Relaxed surfaces of Ir (C2/m)

Miller indices refer to the conventional cell with roughly a = 14.1 Å, b = 2.7 Å, c = 37.5 Å, beta = 92.6°. A slab's termination, or an adsorbate's site, needn't be the most stable one. Unless it was free, the lattice is the bulk crystal's, which may come from another functional.

A (405) slab (Ir196), relaxed in r2SCAN:
196
Lattice="2.7111 0 0 -1.3556 84.3385 0 0 0 26.811" pbc="T T F"
Ir 0 25.093 7.333
Ir 0 7.723 7.356
Ir 0 42.288 7.424
Ir 1.356 57.313 7.451
Ir 1.356 5.476 7.624
Ir 1.356 22.846 7.6
Ir 1.356 40.055 7.725
Ir 0 55.072 7.755
Ir 1.356 70.066 7.836
Ir 0 3.181 7.921
Ir 0 20.554 7.898
Ir 0 37.771 8.045
Ir 1.356 52.792 8.098
Ir 0 67.829 8.13
Ir 1.356 0.856 8.228
Ir 1.356 18.229 8.208
Ir 1.356 35.449 8.429
Ir 0 50.467 8.437
Ir 0 15.922 8.511
Ir 1.356 65.542 8.466
Ir 1.356 82.896 8.534
Ir 1.356 13.609 8.806
Ir 1.356 48.172 8.774
Ir 0 63.217 8.798
Ir 0 33.17 8.903
Ir 0 80.566 8.85
Ir 1.356 30.975 8.965
Ir 0 11.3 9.094
Ir 0 28.661 9.122
Ir 0 45.868 9.097
Ir 1.356 60.922 9.124
Ir 1.356 26.343 9.238
Ir 1.356 78.291 9.159
Ir 1.356 8.979 9.261
Ir 1.356 43.557 9.304
Ir 0 58.607 9.323
Ir 0 75.991 9.359
Ir 0 23.958 9.649
Ir 1.356 73.683 9.604
Ir 0 6.589 9.671
Ir 0 71.358 9.695
Ir 0 41.167 9.773
Ir 1.356 56.213 9.78
Ir 1.356 4.23 9.982
Ir 1.356 21.605 9.961
Ir 1.356 38.816 10.1
Ir 0 53.861 10.156
Ir 1.356 68.946 10.171
Ir 0 1.914 10.289
Ir 0 19.286 10.265
Ir 0 36.551 10.442
Ir 1.356 51.559 10.47
Ir 0 66.607 10.524
Ir 1.356 16.966 10.571
Ir 0 83.94 10.6
Ir 1.356 34.279 10.829
Ir 0 49.247 10.823
Ir 1.356 64.305 10.839
Ir 0 14.648 10.873
Ir 1.356 81.634 10.882
Ir 1.356 29.747 11.149
Ir 1.356 46.912 11.149
Ir 1.356 12.314 11.16
Ir 0 61.971 11.173
Ir 0 79.288 11.212
Ir 0 9.971 11.423
Ir 0 27.345 11.41
Ir 0 44.574 11.456
Ir 1.356 59.628 11.474
Ir 1.356 76.928 11.543
Ir 1.356 7.654 11.735
Ir 1.356 25.043 11.714
Ir 0 74.686 11.67
Ir 1.356 42.263 11.802
Ir 0 57.317 11.828
Ir 1.356 72.346 11.886
Ir 0 5.32 12.037
Ir 0 22.697 12.015
Ir 0 39.917 12.158
Ir 1.356 54.996 12.169
Ir 0 70.04 12.201
Ir 1.356 20.361 12.345
Ir 1.356 2.99 12.372
Ir 1.356 37.58 12.529
Ir 0 52.651 12.561
Ir 1.356 67.715 12.566
Ir 0 0.65 12.693
Ir 0 18.022 12.67
Ir 0 35.251 12.854
Ir 1.356 50.32 12.903
Ir 0 65.378 12.931
Ir 1.356 15.688 12.973
Ir 0 82.637 12.999
Ir 0 30.704 13.234
Ir 0 48.003 13.221
Ir 1.356 63.057 13.242
Ir 0 13.365 13.252
Ir 1.356 80.335 13.282
Ir 1.356 28.424 13.529
Ir 1.356 11.056 13.559
Ir 1.356 45.702 13.569
Ir 0 60.756 13.59
Ir 0 78.055 13.577
Ir 0 8.733 13.838
Ir 0 26.122 13.812
Ir 0 43.382 13.88
Ir 1.356 58.439 13.908
Ir 0 73.509 13.957
Ir 1.356 6.399 14.141
Ir 1.356 23.771 14.118
Ir 1.356 41.044 14.246
Ir 0 56.108 14.25
Ir 1.356 71.179 14.282
Ir 0 21.431 14.439
Ir 0 4.06 14.467
Ir 0 38.719 14.61
Ir 1.356 53.763 14.642
Ir 0 68.842 14.653
Ir 1.356 1.724 14.796
Ir 1.356 19.101 14.774
Ir 1.356 36.413 14.925
Ir 0 51.443 14.983
Ir 1.356 66.496 15.009
Ir 0 16.767 15.076
Ir 0 34.073 15.141
Ir 1.356 83.717 15.097
Ir 1.356 31.831 15.268
Ir 1.356 49.131 15.337
Ir 1.356 14.45 15.388
Ir 0 64.185 15.355
Ir 0 81.415 15.401
Ir 0 29.471 15.599
Ir 0 46.789 15.638
Ir 0 12.107 15.651
Ir 1.356 61.848 15.662
Ir 1.356 79.012 15.662
Ir 1.356 9.773 15.938
Ir 1.356 27.125 15.929
Ir 1.356 44.454 15.972
Ir 0 59.513 15.988
Ir 1.356 74.48 15.982
Ir 0 7.455 16.24
Ir 0 24.819 16.211
Ir 0 42.152 16.287
Ir 1.356 57.2 16.341
Ir 0 72.208 16.369
Ir 1.356 5.135 16.546
Ir 1.356 22.507 16.522
Ir 1.356 39.814 16.64
Ir 0 54.898 16.655
Ir 1.356 69.944 16.711
Ir 0 20.191 16.829
Ir 0 2.816 16.85
Ir 1.356 52.547 17.031
Ir 0 67.593 17.038
Ir 1.356 17.831 17.14
Ir 0 37.402 17.116
Ir 1.356 0.463 17.162
Ir 1.356 35.076 17.207
Ir 0 32.769 17.452
Ir 0 50.153 17.488
Ir 1.356 65.203 17.507
Ir 0 15.442 17.55
Ir 1.356 82.417 17.573
Ir 1.356 13.121 17.717
Ir 1.356 30.468 17.652
Ir 1.356 47.837 17.687
Ir 0 62.892 17.714
Ir 0 80.099 17.689
Ir 1.356 77.785 17.846
Ir 0 75.59 17.908
Ir 0 10.812 18.005
Ir 0 28.194 17.961
Ir 0 45.543 18.013
Ir 1.356 60.587 18.037
Ir 1.356 8.499 18.3
Ir 1.356 25.864 18.277
Ir 1.356 43.218 18.345
Ir 0 58.293 18.374
Ir 1.356 73.31 18.382
Ir 0 6.192 18.603
Ir 0 23.565 18.583
Ir 0 40.931 18.681
Ir 1.356 55.967 18.713
Ir 0 70.988 18.766
Ir 1.356 3.867 18.914
Ir 1.356 21.239 18.891
Ir 1.356 38.693 18.975
Ir 0 53.687 19.056
Ir 1.356 68.705 19.086
Ir 0 1.575 19.211
Ir 0 18.945 19.187
Ir 1.356 51.446 19.36
Ir 0 66.472 19.387
Ir 1.356 16.698 19.456
Ir 0 83.667 19.478

A (11-3) slab (Ir196), relaxed in r2SCAN with the first 81 atoms held:
196
Lattice="7.1765 0 0 -3.1972 38.2646 0 0 0 26.0394" pbc="T T F"
Ir 4.041 7.12 10.897
Ir 1.476 32.07 10.927
Ir 1.99 18.459 10.994
Ir 2.513 4.886 11.054
Ir 0.452 16.222 11.149
Ir -0.056 29.818 11.087
Ir 1 2.617 11.222
Ir -1.599 27.582 11.241
Ir -1.085 13.986 11.305
Ir 6.664 0.533 11.351
Ir 4.04 25.346 11.397
Ir 4.554 11.749 11.46
Ir 1.955 36.715 11.48
Ir 3.011 9.514 11.615
Ir 2.503 23.109 11.552
Ir 0.442 34.445 11.647
Ir 0.965 20.873 11.708
Ir 1.479 7.262 11.774
Ir -1.086 32.211 11.804
Ir -0.061 5.026 11.93
Ir -0.573 18.637 11.863
Ir 5.066 16.398 12.019
Ir 4.55 30 11.954
Ir 5.536 2.793 12.076
Ir 3.017 27.762 12.111
Ir 3.527 14.161 12.175
Ir 1.99 11.93 12.329
Ir 1.478 25.519 12.267
Ir -0.061 23.287 12.422
Ir -0.544 36.82 12.377
Ir 0.451 9.694 12.484
Ir -2.111 34.626 12.518
Ir 6.093 7.433 12.645
Ir -1.598 21.052 12.577
Ir 4.041 18.813 12.733
Ir 3.526 32.433 12.664
Ir 4.554 5.239 12.792
Ir 1.992 30.171 12.826
Ir 2.987 3.045 12.933
Ir 2.504 16.578 12.888
Ir 0.965 14.346 13.043
Ir 0.453 27.935 12.981
Ir -1.084 25.705 13.135
Ir -0.575 12.103 13.199
Ir -3.093 37.072 13.234
Ir 4.554 23.467 13.291
Ir 5.069 9.865 13.356
Ir 3.016 21.229 13.447
Ir 2.504 34.839 13.38
Ir 3.529 7.654 13.506
Ir 0.964 32.603 13.535
Ir 1.478 18.992 13.602
Ir 2.001 5.42 13.663
Ir -0.568 30.351 13.695
Ir 0.488 3.15 13.83
Ir -0.061 16.756 13.757
Ir -2.111 28.116 13.849
Ir 5.579 14.519 13.913
Ir 6.152 1.067 13.959
Ir 3.528 25.879 14.005
Ir 4.042 12.283 14.069
Ir 1.443 37.248 14.088
Ir 2.499 10.047 14.223
Ir 1.991 23.643 14.161
Ir 0.453 21.406 14.316
Ir -0.07 34.979 14.255
Ir 0.967 7.795 14.383
Ir -1.598 32.745 14.412
Ir 6.604 5.559 14.538
Ir -1.085 19.17 14.472
Ir 4.553 16.932 14.627
Ir 4.038 30.534 14.562
Ir 5.024 3.326 14.684
Ir 2.505 28.296 14.719
Ir 3.015 14.694 14.783
Ir 1.478 12.463 14.937
Ir 0.966 26.052 14.876
Ir -0.573 23.82 15.03
Ir -1.056 37.354 14.985
Ir -0.061 10.228 15.093
Ir -2.623 35.16 15.126
Ir 0.314 35.728 7.387
Ir -1.167 33.597 7.458
Ir 4.5 31.397 7.601
Ir 2.971 29.135 7.744
Ir 1.443 26.896 7.901
Ir -0.095 24.667 8.058
Ir -1.634 22.43 8.211
Ir 3.536 33.773 8.234
Ir -2.149 35.976 8.174
Ir 4.007 20.193 8.363
Ir 2.015 31.497 8.38
Ir 2.468 17.959 8.508
Ir 0.481 29.248 8.527
Ir 0.926 15.724 8.662
Ir -1.051 27.025 8.682
Ir 1.463 2.133 8.819
Ir -0.609 13.482 8.817
Ir 4.589 24.788 8.838
Ir 2.482 36.146 8.81
Ir 0.12 0.041 8.93
Ir 5.026 11.254 8.972
Ir 3.048 22.548 8.991
Ir 0.999 33.86 8.972
Ir 3.487 9.021 9.132
Ir 1.51 20.322 9.14
Ir -0.534 31.628 9.108
Ir -2.066 29.423 9.246
Ir 1.934 6.751 9.295
Ir -0.034 18.087 9.288
Ir 0.45 4.508 9.41
Ir 5.602 15.845 9.445
Ir 3.58 27.18 9.413
Ir 6.06 2.336 9.569
Ir 4.061 13.613 9.597
Ir 2.044 24.939 9.57
Ir 0.505 22.711 9.721
Ir 2.523 11.383 9.75
Ir -0.042 36.306 9.837
Ir 0.983 9.135 9.91
Ir -1.034 20.476 9.877
Ir 4.603 18.234 10.032
Ir -1.601 34.079 9.964
Ir -0.556 6.884 10.08
Ir 4.045 31.883 10.105
Ir 3.526 2.626 10.228
Ir 5.076 4.706 10.214
Ir 3.061 16.002 10.185
Ir 2.512 29.633 10.249
Ir 1.524 13.771 10.337
Ir 0.978 27.39 10.412
Ir -0.015 11.53 10.5
Ir -0.559 25.159 10.565
Ir 5.62 9.3 10.658
Ir 5.079 22.924 10.718
Ir -2.594 36.544 10.69
Ir 2.98 34.307 10.817
Ir 3.542 20.685 10.871
Ir 5.615 7.961 15.228
Ir 5.053 21.596 15.152
Ir 4.066 5.782 15.347
Ir 3.515 19.355 15.305
Ir 2.983 32.983 15.378
Ir 2.505 3.549 15.463
Ir 1.977 17.123 15.459
Ir 1.43 30.737 15.524
Ir 0.439 14.893 15.615
Ir -0.104 28.503 15.689
Ir 3.529 37.526 15.75
Ir 6.077 12.652 15.773
Ir -1.641 26.274 15.84
Ir 4.554 10.405 15.929
Ir 1.974 35.367 15.945
Ir 3.991 24.043 15.992
Ir 3.027 8.194 16.063
Ir 2.453 21.802 16.148
Ir 0.447 33.137 16.106
Ir 1.476 5.951 16.222
Ir 0.915 19.57 16.3
Ir -1.112 30.877 16.273
Ir 5.555 1.555 16.388
Ir 4.531 28.659 16.427
Ir -0.04 3.687 16.546
Ir -0.625 17.337 16.454
Ir 5.013 15.102 16.607
Ir 2.996 26.434 16.578
Ir 1.018 37.702 16.551
Ir 1.452 24.189 16.735
Ir -0.558 35.466 16.737
Ir 3.483 12.866 16.773
Ir 1.954 10.644 16.909
Ir -0.091 21.955 16.884
Ir -2.063 33.245 16.898
Ir 0.422 8.412 17.037
Ir -1.631 19.73 17.032
Ir 3.565 31.027 17.055
Ir 4.568 3.949 17.174
Ir 6.116 6.115 17.216
Ir 4.006 17.494 17.185
Ir 2.027 28.788 17.209
Ir 2.468 15.253 17.34
Ir 0.492 26.549 17.363
Ir 0.935 13.032 17.495
Ir -1.049 24.317 17.516
Ir -0.595 10.795 17.65
Ir 4.588 22.087 17.66
Ir 5.068 8.53 17.798
Ir 3.052 19.848 17.814
Ir 3.594 6.335 17.929
Ir 2.076 4.177 17.971
Ir 1.512 17.614 17.968
Ir -0.026 15.386 18.124
Ir 5.624 13.154 18.281
Ir 4.085 10.899 18.427
Ir 2.571 8.678 18.567
Ir 1.118 6.515 18.693

A (110) slab (Ir196), relaxed in r2SCAN:
196
Lattice="7.1765 0 0 -1.6609 37.4899 0 0 0 26.9146" pbc="T T F"
Ir 2.006 8.865 7.387
Ir 3.561 4.465 7.669
Ir 3.502 11.025 7.672
Ir 5.077 6.589 7.915
Ir 5.035 13.218 7.968
Ir 6.67 8.768 8.171
Ir 6.683 2.184 8.282
Ir -0.603 15.44 8.268
Ir 1.072 4.319 8.459
Ir 1.01 10.991 8.461
Ir 2.506 6.6 8.632
Ir 0.92 17.646 8.569
Ir 2.54 13.199 8.766
Ir 4.14 8.796 8.919
Ir 2.451 19.856 8.868
Ir 4.105 2.244 9.036
Ir 5.692 4.378 9.125
Ir 4.075 15.39 9.062
Ir 5.652 10.983 9.218
Ir 3.987 22.068 9.167
Ir 5.605 17.601 9.364
Ir 3.873 35.476 9.395
Ir -0.015 6.533 9.498
Ir -0.003 13.188 9.499
Ir 5.513 24.292 9.471
Ir 6.924 0.027 9.617
Ir 5.545 31.056 9.564
Ir 1.61 2.03 9.727
Ir -0.041 19.821 9.663
Ir 1.529 15.403 9.814
Ir -0.136 26.519 9.776
Ir -0.107 33.167 9.828
Ir 1.493 8.76 9.906
Ir 1.491 22.034 9.964
Ir 3.061 17.606 10.108
Ir 1.426 28.697 10.052
Ir 3.037 4.357 10.173
Ir 3.041 10.974 10.23
Ir 1.476 35.261 10.152
Ir 3.022 24.236 10.262
Ir 3.02 30.925 10.341
Ir 4.589 19.817 10.401
Ir 4.562 6.576 10.467
Ir 4.574 13.17 10.52
Ir 4.52 33.201 10.542
Ir 4.548 26.466 10.568
Ir 6.119 22.037 10.708
Ir 6.045 2.119 10.761
Ir 6.1 8.766 10.782
Ir 6.099 15.398 10.824
Ir -1.12 28.736 10.789
Ir -1.06 35.403 10.899
Ir 0.474 24.261 11
Ir 0.486 30.901 11.046
Ir 0.466 4.34 11.053
Ir 0.447 10.997 11.094
Ir 0.456 17.615 11.125
Ir 1.995 6.548 11.344
Ir 1.998 26.46 11.31
Ir 1.975 13.211 11.391
Ir 1.984 19.823 11.424
Ir 1.984 33.083 11.409
Ir 3.524 2.161 11.649
Ir 3.516 28.665 11.619
Ir 3.537 8.769 11.664
Ir 3.508 15.417 11.693
Ir 3.515 22.034 11.722
Ir 5.091 4.343 11.913
Ir 3.449 35.343 11.877
Ir 5.082 10.973 11.976
Ir 5.036 17.631 11.99
Ir 5.047 24.258 12.025
Ir 5.022 30.916 12.063
Ir 6.622 6.518 12.227
Ir 5.111 37.461 12.221
Ir -0.565 13.195 12.267
Ir -0.611 19.848 12.291
Ir -0.601 26.474 12.324
Ir 1.044 2.061 12.417
Ir -0.624 33.11 12.389
Ir 0.993 8.765 12.546
Ir 0.965 15.403 12.567
Ir 0.92 22.06 12.588
Ir 0.921 28.69 12.614
Ir 0.938 35.281 12.708
Ir 2.548 4.339 12.783
Ir 2.532 10.973 12.849
Ir 2.499 17.613 12.867
Ir 2.452 24.267 12.891
Ir 2.45 30.921 12.955
Ir 4.077 6.557 13.109
Ir 4.063 13.185 13.142
Ir 4.03 19.823 13.165
Ir 3.988 26.488 13.194
Ir 5.583 2.065 13.344
Ir 3.979 33.134 13.271
Ir 5.636 8.73 13.407
Ir 5.599 15.386 13.453
Ir 5.557 22.036 13.462
Ir 5.52 28.692 13.508
Ir 0 4.287 13.644
Ir 5.572 35.357 13.57
Ir -0.009 10.934 13.721
Ir -0.051 17.599 13.75
Ir -0.083 24.237 13.773
Ir -0.098 30.865 13.806
Ir 1.529 6.501 13.96
Ir 1.527 13.155 14.023
Ir 1.48 19.808 14.048
Ir 1.447 26.448 14.066
Ir 1.431 33.083 14.132
Ir 3.041 2.14 14.206
Ir 3.058 8.732 14.3
Ir 3.059 15.362 14.327
Ir 3.014 22.019 14.348
Ir 2.986 28.657 14.369
Ir 4.603 4.312 14.526
Ir 2.935 35.361 14.498
Ir 4.581 10.948 14.59
Ir 4.59 17.574 14.624
Ir 4.545 24.227 14.647
Ir 4.534 30.904 14.688
Ir 4.384 37.45 14.694
Ir 6.133 6.506 14.852
Ir 6.108 13.164 14.889
Ir 6.119 19.791 14.924
Ir -1.103 26.448 14.939
Ir 0.53 2.079 15.038
Ir -1.112 33.079 15.002
Ir 0.464 15.388 15.193
Ir 0.472 22.005 15.222
Ir 0.463 8.757 15.295
Ir 0.442 28.653 15.25
Ir 0.455 35.261 15.266
Ir 1.996 4.339 15.505
Ir 1.996 17.599 15.491
Ir 2.004 24.211 15.524
Ir 1.981 10.962 15.605
Ir 1.984 30.874 15.571
Ir 3.523 19.807 15.789
Ir 3.532 26.425 15.821
Ir 3.493 6.521 15.869
Ir 3.505 13.161 15.915
Ir 3.513 33.081 15.861
Ir 5.039 2.019 16.015
Ir 5.1 8.686 16.125
Ir 5.057 22.024 16.091
Ir 5.055 28.656 16.132
Ir 5.036 15.385 16.207
Ir 5.111 35.303 16.154
Ir 6.608 10.956 16.347
Ir 6.636 4.221 16.373
Ir -0.595 24.251 16.395
Ir -0.583 30.846 16.447
Ir -0.61 17.605 16.513
Ir 0.959 6.497 16.573
Ir 0.957 13.185 16.652
Ir 0.938 26.448 16.684
Ir 0.942 33.064 16.741
Ir 2.503 2.161 16.763
Ir 0.918 19.816 16.807
Ir 2.553 8.724 16.862
Ir 2.489 15.388 16.951
Ir 2.486 28.662 17.009
Ir 4.086 4.255 17.086
Ir 4.116 10.903 17.138
Ir 2.45 22.019 17.101
Ir 2.369 35.391 17.188
Ir 4.02 17.601 17.251
Ir 4.232 37.395 17.298
Ir 5.61 6.366 17.35
Ir 5.642 13.13 17.444
Ir 3.982 24.233 17.415
Ir 3.995 30.889 17.417
Ir 0.106 1.945 17.519
Ir 5.551 19.821 17.551
Ir -0.007 15.353 17.747
Ir 5.503 26.439 17.697
Ir 5.464 33.044 17.789
Ir -0.095 22.032 17.853
Ir -0.125 35.178 17.879
Ir 1.528 17.566 18.047
Ir -0.16 28.626 17.996
Ir 1.439 24.223 18.149
Ir 3.059 19.776 18.346
Ir 1.474 30.822 18.283
Ir 2.97 26.431 18.453
Ir 2.908 33.103 18.456
Ir 4.582 21.982 18.646
Ir 4.472 35.238 18.633
Ir 4.486 28.654 18.744
Ir -1.056 24.204 18.946
Ir -1.097 30.832 19
Ir 0.477 26.397 19.243
Ir 0.418 32.957 19.245
Ir 1.973 28.557 19.527

A (11-1) slab (Ir196), relaxed in r2SCAN with the first 81 atoms held:
196
Lattice="7.1765 0 0 -2.173 37.5617 0 0 0 26.2627" pbc="T T F"
Ir 3.011 9.023 11.015
Ir 3.528 33.525 10.966
Ir 0.451 22.384 11.07
Ir -2.069 35.757 11.131
Ir 4.554 11.258 11.172
Ir 1.99 24.616 11.227
Ir 6.091 13.494 11.329
Ir 2.987 2.433 11.422
Ir 3.53 26.859 11.383
Ir 0.452 15.731 11.485
Ir 5.062 29.097 11.539
Ir 4.554 4.625 11.587
Ir 1.99 17.967 11.642
Ir 6.093 6.818 11.747
Ir -0.574 31.308 11.697
Ir 3.528 20.203 11.799
Ir 0.451 9.08 11.901
Ir 0.954 33.542 11.852
Ir 5.066 22.442 11.955
Ir 2.467 35.813 12.002
Ir 1.99 11.316 12.058
Ir -0.572 24.679 12.112
Ir 6.152 0.332 12.163
Ir 3.527 13.547 12.215
Ir 0.488 2.413 12.325
Ir 0.965 26.91 12.269
Ir 5.066 15.784 12.371
Ir 2.504 29.146 12.426
Ir 2.001 4.684 12.474
Ir -0.573 18.022 12.528
Ir 3.529 6.918 12.629
Ir 4.038 31.407 12.58
Ir 0.965 20.259 12.685
Ir -1.599 33.601 12.74
Ir 5.069 9.129 12.788
Ir 2.503 22.495 12.841
Ir -0.575 11.367 12.943
Ir -0.032 35.793 12.905
Ir 4.04 24.732 12.998
Ir 0.965 13.61 13.1
Ir 5.024 2.469 13.195
Ir 5.578 26.968 13.154
Ir 2.504 15.842 13.257
Ir -0.056 29.203 13.312
Ir 6.604 4.701 13.36
Ir 4.041 18.076 13.414
Ir 0.967 6.936 13.517
Ir 1.476 31.456 13.466
Ir 5.578 20.316 13.57
Ir 3.016 33.691 13.623
Ir 2.499 9.189 13.672
Ir -0.061 22.55 13.727
Ir 4.042 11.424 13.83
Ir 4.596 35.923 13.788
Ir 1.478 24.782 13.884
Ir 5.579 13.66 13.986
Ir 3.017 27.025 14.04
Ir 2.475 2.599 14.079
Ir -0.061 15.897 14.143
Ir 4.042 4.791 14.244
Ir 4.55 29.263 14.196
Ir 1.478 18.133 14.299
Ir 5.581 6.985 14.404
Ir -1.086 31.474 14.355
Ir 3.016 20.369 14.456
Ir 0.442 33.708 14.509
Ir -0.061 9.246 14.558
Ir 4.554 22.608 14.612
Ir 1.478 11.482 14.715
Ir 1.955 35.979 14.659
Ir 5.64 0.498 14.82
Ir -1.084 24.845 14.769
Ir 3.015 13.713 14.872
Ir 0.453 27.076 14.926
Ir -0.024 2.579 14.982
Ir 4.553 15.95 15.028
Ir 1.488 4.85 15.131
Ir 1.992 29.312 15.083
Ir 6.092 18.189 15.185
Ir 3.526 31.574 15.237
Ir 3.017 7.084 15.286
Ir 3.019 4.466 7.332
Ir 4.519 6.626 7.458
Ir 6.06 8.83 7.608
Ir 0.427 11.072 7.768
Ir 1.958 13.297 7.928
Ir 6.143 2.24 8.109
Ir 0.535 4.365 8.147
Ir 3.496 15.523 8.083
Ir 5.034 17.756 8.24
Ir 2.009 6.629 8.27
Ir 3.571 8.866 8.406
Ir -0.61 19.995 8.394
Ir 0.927 22.232 8.54
Ir 5.105 11.068 8.56
Ir -0.539 13.304 8.719
Ir 2.465 24.462 8.693
Ir 5.164 4.488 8.784
Ir 3.999 26.707 8.85
Ir 3.589 2.344 8.864
Ir 1 15.542 8.874
Ir 6.659 6.668 9.018
Ir 2.538 17.77 9.03
Ir -1.647 28.955 9.01
Ir 1.025 8.907 9.142
Ir 4.074 20.006 9.186
Ir -0.111 31.167 9.167
Ir 2.557 11.134 9.315
Ir 5.603 22.243 9.336
Ir 1.399 33.39 9.331
Ir 4.093 13.354 9.471
Ir -0.035 24.49 9.488
Ir 2.946 35.63 9.523
Ir 6.439 0.186 9.609
Ir 1.076 2.187 9.584
Ir 5.631 15.591 9.621
Ir 1.5 26.719 9.644
Ir -0.007 17.83 9.779
Ir 3.031 28.954 9.802
Ir 2.494 4.519 9.865
Ir 1.528 20.062 9.931
Ir 4.051 6.738 10.011
Ir 4.566 31.238 9.971
Ir 3.064 22.296 10.086
Ir -1.093 33.424 10.116
Ir 5.601 8.943 10.168
Ir 4.599 24.538 10.243
Ir -0.045 11.191 10.319
Ir 0.453 35.594 10.323
Ir -1.041 26.774 10.392
Ir 1.492 13.435 10.479
Ir 5.518 2.326 10.609
Ir 3.031 15.662 10.636
Ir 0.495 29.002 10.551
Ir -0.077 4.557 10.748
Ir 2.032 31.246 10.718
Ir 4.567 17.898 10.791
Ir 1.455 6.793 10.889
Ir -1.072 20.138 10.946
Ir 0.439 20.438 15.309
Ir 5.086 33.753 15.364
Ir 1.977 22.674 15.464
Ir -0.512 35.956 15.513
Ir 4.515 9.307 15.553
Ir 3.513 24.908 15.619
Ir 6.044 11.558 15.702
Ir 5.046 27.146 15.777
Ir 4.489 2.647 15.878
Ir 0.405 13.8 15.863
Ir -0.581 29.375 15.936
Ir 1.943 16.034 16.015
Ir 6.091 4.857 16.08
Ir 0.456 7.103 16.122
Ir 0.945 31.626 16.09
Ir 3.479 18.271 16.17
Ir 2.496 33.846 16.217
Ir 1.973 9.361 16.292
Ir 5.014 20.511 16.323
Ir 4.09 36.079 16.359
Ir 3.506 11.603 16.454
Ir -0.626 22.747 16.478
Ir 1.954 2.846 16.644
Ir 5.042 13.843 16.61
Ir 0.913 24.975 16.634
Ir 3.55 4.947 16.789
Ir -0.598 16.087 16.768
Ir 2.45 27.212 16.789
Ir 5.121 7.124 16.916
Ir 0.939 18.329 16.919
Ir 3.979 29.444 16.937
Ir -0.523 9.381 17.084
Ir 2.468 20.56 17.069
Ir -1.651 31.654 17.115
Ir 1.009 11.62 17.244
Ir 4.004 22.801 17.224
Ir -0.124 33.862 17.227
Ir 5.27 0.637 17.334
Ir 6.715 2.695 17.437
Ir 2.542 13.861 17.404
Ir 5.545 25.039 17.38
Ir 1.36 36.177 17.377
Ir -0.099 27.259 17.54
Ir 4.079 16.102 17.56
Ir 5.616 18.344 17.715
Ir 1.432 29.493 17.699
Ir 2.976 31.733 17.841
Ir -0.026 20.579 17.86
Ir 1.513 22.81 18.017
Ir 4.508 33.912 18.005
Ir -1.153 36.075 18.038
Ir 3.047 25.048 18.172
Ir 4.585 27.278 18.33
Ir -1.058 29.496 18.486
Ir 0.496 31.758 18.644
Ir 1.998 33.986 18.76
Ir 3.506 36.124 18.861
